Relaxed structures: Fd-3m ZnFe2O4(110) on Fddd SrN6(011)

1 cell of ZnFe2O4(110) on 1 of SrN6(011), with [1-10] along [100]; the film is strained by +3.1% and −3.0% in the plane and +0.5% along its normal. The learned potential PET-MAD placed the film on the substrate, for up to three pairs of terminations. DFT then relaxed up to 6 Å on each side of the interface, with the rest of the substrate held and the rest of the film rigid, and the same atoms of each slab alone.

The interface (32 Fe, 60 N, 64 O, 10 Sr and 16 Zn atoms), relaxed in r2SCAN+rVV10:
182
Lattice="6.1049 0 0 0 8.1949 0 0 0 57.6" pbc="T T F"
N 0.572 3.419 6.85
N 0.952 7.518 6.862
N 1.555 2.915 7.2
N 6.076 7.008 7.21
N 2.568 2.421 7.568
N 5.063 6.509 7.573
Sr 4.594 3.967 8.339
Sr 3.034 8.065 8.337
N 5.193 1.387 8.827
N 2.432 5.483 8.822
N 6.103 0.883 9.357
N 1.526 4.977 9.356
N 0.909 0.357 9.872
N 0.618 4.448 9.874
N 3.942 3.553 10.887
N 3.687 7.644 10.884
N 3.053 3.008 11.416
N 4.577 7.102 11.414
N 2.164 2.49 11.972
N 5.467 6.588 11.972
Sr 0 4.051 12.438
Sr 1.526 8.148 12.438
N 5.467 1.514 12.903
N 2.164 5.611 12.903
N 4.579 0.981 13.462
N 3.053 5.079 13.462
N 3.69 0.425 13.996
N 3.941 4.522 13.996
N 0.638 3.595 14.976
N 0.889 7.692 14.976
N 1.526 3.038 15.511
N 0 7.136 15.511
N 2.415 2.506 16.07
N 5.216 6.604 16.07
Sr 4.579 4.066 16.535
Sr 3.053 8.164 16.535
N 5.216 1.529 17
N 2.415 5.627 17
N 0 0.997 17.559
N 1.526 5.094 17.559
N 0.889 0.44 18.094
N 0.638 4.538 18.094
N 3.941 3.611 19.074
N 3.69 7.708 19.074
N 3.053 3.054 19.608
N 4.579 7.151 19.608
N 2.164 2.522 20.167
N 5.467 6.619 20.167
Sr 0 4.082 20.633
Sr 1.526 8.179 20.633
N 5.447 1.547 21.109
N 2.147 5.653 21.072
N 3.044 5.139 21.621
N 4.569 1.009 21.669
N 3.939 4.6 22.149
N 3.692 0.448 22.207
N 0.738 3.638 23.178
N 0.879 7.805 23.186
N 1.609 3.08 23.729
N 6.095 7.277 23.73
N 2.484 2.544 24.296
N 5.213 6.763 24.303
Sr 4.659 4.274 24.66
Sr 3.024 8.154 24.791
N 5.269 1.779 25.277
N 2.161 5.707 25.291
N 0.015 1.157 25.802
N 1.499 5.001 25.941
N 0.799 0.5 26.37
N 0.8 4.255 26.526
O 3.901 4.12 26.857
O 3.762 0.38 27.087
Fe 3.866 2.361 27.16
O 5.293 2.163 28.429
Zn 0.809 3.277 28.365
Zn 3.848 5.329 28.352
O 2.245 6.445 28.447
O 5.444 6.45 28.429
Fe 2.384 0.111 28.487
Fe 5.254 0.094 28.467
O 2.434 2.197 28.459
O 0.776 0.196 29.633
Fe 0.788 6.292 29.688
O 3.837 0.281 29.815
Fe 3.839 2.27 29.967
O 0.791 4.347 29.994
O 3.848 4.254 30.031
Zn 0.788 1.22 31.322
O 2.165 6.3 31.337
O 5.524 6.3 31.333
O 2.432 2.332 31.365
O 5.253 2.332 31.36
Fe 2.316 4.344 31.358
Fe 5.377 4.342 31.36
Zn 3.845 7.304 31.419
O 3.846 4.19 32.735
O 0.792 4.453 32.737
Fe 3.845 2.272 32.836
Fe 0.792 6.371 32.833
O 0.793 0.094 32.934
O 3.845 0.354 32.933
Fe 2.318 0.224 34.323
Fe 5.372 0.223 34.324
O 2.423 2.139 34.323
O 5.268 2.138 34.323
Zn 0.792 3.277 34.324
Zn 3.845 5.366 34.322
O 2.214 6.503 34.323
O 5.476 6.503 34.323
O 0.793 0.092 35.712
O 3.845 0.355 35.713
Fe 3.845 2.273 35.81
Fe 0.792 6.369 35.812
O 3.845 4.191 35.91
O 0.792 4.452 35.91
Zn 0.792 1.269 37.298
O 2.423 2.406 37.299
O 5.266 2.406 37.299
Fe 2.319 4.321 37.3
Fe 5.37 4.321 37.299
O 2.215 6.236 37.299
O 5.476 6.237 37.299
Zn 3.845 7.374 37.3
O 3.846 4.19 38.688
O 0.792 4.453 38.69
Fe 3.845 2.272 38.789
Fe 0.792 6.371 38.786
O 0.793 0.094 38.887
O 3.845 0.354 38.886
Fe 2.318 0.224 40.276
Fe 5.372 0.223 40.277
O 2.423 2.139 40.275
O 5.268 2.138 40.276
Zn 0.792 3.277 40.276
Zn 3.845 5.366 40.275
O 2.214 6.503 40.276
O 5.476 6.503 40.276
O 0.793 0.092 41.664
O 3.845 0.355 41.666
Fe 3.845 2.273 41.763
Fe 0.792 6.369 41.765
O 3.845 4.191 41.863
O 0.792 4.452 41.863
Zn 0.792 1.269 43.251
O 2.423 2.406 43.252
O 5.266 2.406 43.252
Fe 2.319 4.321 43.253
Fe 5.37 4.321 43.252
O 2.215 6.236 43.252
O 5.476 6.237 43.252
Zn 3.845 7.374 43.253
O 3.846 4.19 44.641
O 0.792 4.453 44.642
Fe 3.845 2.272 44.741
Fe 0.792 6.371 44.739
O 0.793 0.094 44.84
O 3.845 0.354 44.839
Zn 0.792 3.168 46.132
Fe 2.308 0.258 46.186
Fe 5.382 0.258 46.186
O 2.488 2.179 46.208
O 5.202 2.179 46.208
Zn 3.845 5.317 46.218
O 2.202 6.47 46.179
O 5.488 6.47 46.18
O 0.793 0.121 47.512
O 3.845 0.295 47.51
Fe 0.793 6.384 47.564
O 0.792 4.433 47.661
Fe 3.847 2.207 47.873
O 3.848 4.262 47.955
Zn 3.845 7.103 48.771
Fe 2.167 4.201 49.007
Fe 5.525 4.203 49.009
O 2.22 6.197 49.047
O 5.473 6.2 49.05
O 2.375 2.379 49.09
O 5.319 2.38 49.09
Zn 0.794 1.201 49.381
O 0.794 4.556 50.397
Fe 0.796 6.436 50.377
O 0.801 8.119 50.806

The strained slab of Fd-3m ZnFe2O4(110) alone (32 Fe, 64 O and 16 Zn atoms), relaxed in r2SCAN+rVV10:
112
Lattice="6.1049 0 0 0 8.1949 0 0 0 38.4" pbc="T T F"
O 3.85 4.079 7.183
O 3.848 0.43 7.525
Fe 3.849 2.365 7.472
Zn 3.848 5.274 8.646
O 2.443 2.158 8.845
O 5.253 2.158 8.847
Fe 2.473 0.072 8.876
Fe 5.223 0.072 8.877
O 2.262 6.431 8.864
O 5.434 6.431 8.864
Zn 0.795 2.949 9.224
O 0.796 0.235 9.989
Fe 0.796 6.302 10.073
O 3.848 0.269 10.254
Fe 3.847 2.279 10.355
O 3.847 4.259 10.437
O 0.795 4.371 10.456
Zn 0.794 1.192 11.742
O 2.43 2.333 11.763
O 5.264 2.333 11.763
Fe 2.334 4.364 11.786
Fe 5.36 4.364 11.785
O 2.165 6.311 11.758
O 5.529 6.312 11.758
Zn 3.847 7.299 11.842
O 3.847 4.19 13.149
Fe 3.847 2.272 13.249
O 0.794 4.454 13.15
Fe 0.794 6.371 13.247
O 0.794 0.094 13.347
O 3.847 0.355 13.347
Fe 2.32 0.224 14.736
Fe 5.374 0.224 14.737
O 2.425 2.14 14.736
O 5.269 2.139 14.736
Zn 0.794 3.277 14.737
Zn 3.846 5.367 14.735
O 2.216 6.504 14.736
O 5.477 6.504 14.736
O 0.795 0.093 16.125
O 3.846 0.356 16.126
Fe 3.846 2.274 16.223
Fe 0.794 6.37 16.226
O 3.847 4.192 16.324
O 0.794 4.452 16.323
Zn 0.794 1.27 17.712
O 2.425 2.406 17.712
O 5.268 2.407 17.713
Fe 2.321 4.321 17.714
Fe 5.372 4.322 17.713
O 2.217 6.237 17.712
O 5.478 6.237 17.712
Zn 3.847 7.375 17.713
O 3.847 4.19 19.101
O 0.794 4.454 19.103
Fe 3.847 2.272 19.202
Fe 0.794 6.371 19.2
O 0.794 0.094 19.3
O 3.847 0.355 19.3
Fe 2.32 0.224 20.689
Fe 5.374 0.224 20.69
O 2.425 2.14 20.689
O 5.269 2.139 20.689
Zn 0.794 3.277 20.69
Zn 3.846 5.367 20.688
O 2.216 6.504 20.689
O 5.477 6.504 20.689
O 0.795 0.093 22.078
O 3.846 0.356 22.079
Fe 3.846 2.274 22.176
Fe 0.794 6.37 22.178
O 3.847 4.192 22.276
O 0.794 4.452 22.276
Zn 0.794 1.27 23.664
O 2.425 2.406 23.665
O 5.268 2.407 23.666
Fe 2.321 4.321 23.666
Fe 5.372 4.322 23.665
O 2.217 6.237 23.665
O 5.478 6.237 23.665
Zn 3.847 7.375 23.666
O 3.847 4.19 25.054
O 0.794 4.454 25.056
Fe 3.847 2.272 25.155
Fe 0.794 6.371 25.152
O 0.794 0.094 25.253
O 3.847 0.355 25.252
Zn 0.794 3.168 26.545
Fe 2.31 0.259 26.6
Fe 5.384 0.258 26.599
O 2.49 2.18 26.621
O 5.204 2.18 26.621
Zn 3.847 5.317 26.631
O 2.204 6.471 26.592
O 5.489 6.471 26.593
O 0.794 0.121 27.926
O 3.847 0.295 27.923
Fe 0.794 6.385 27.978
O 0.794 4.434 28.074
Fe 3.849 2.208 28.286
O 3.85 4.262 28.368
Zn 3.847 7.103 29.184
Fe 2.169 4.202 29.421
Fe 5.527 4.204 29.423
O 2.377 2.379 29.503
O 5.321 2.38 29.503
O 2.222 6.197 29.461
O 5.475 6.201 29.463
Zn 0.796 1.202 29.795
O 0.795 4.557 30.81
Fe 0.798 6.436 30.79
O 0.803 8.12 31.219
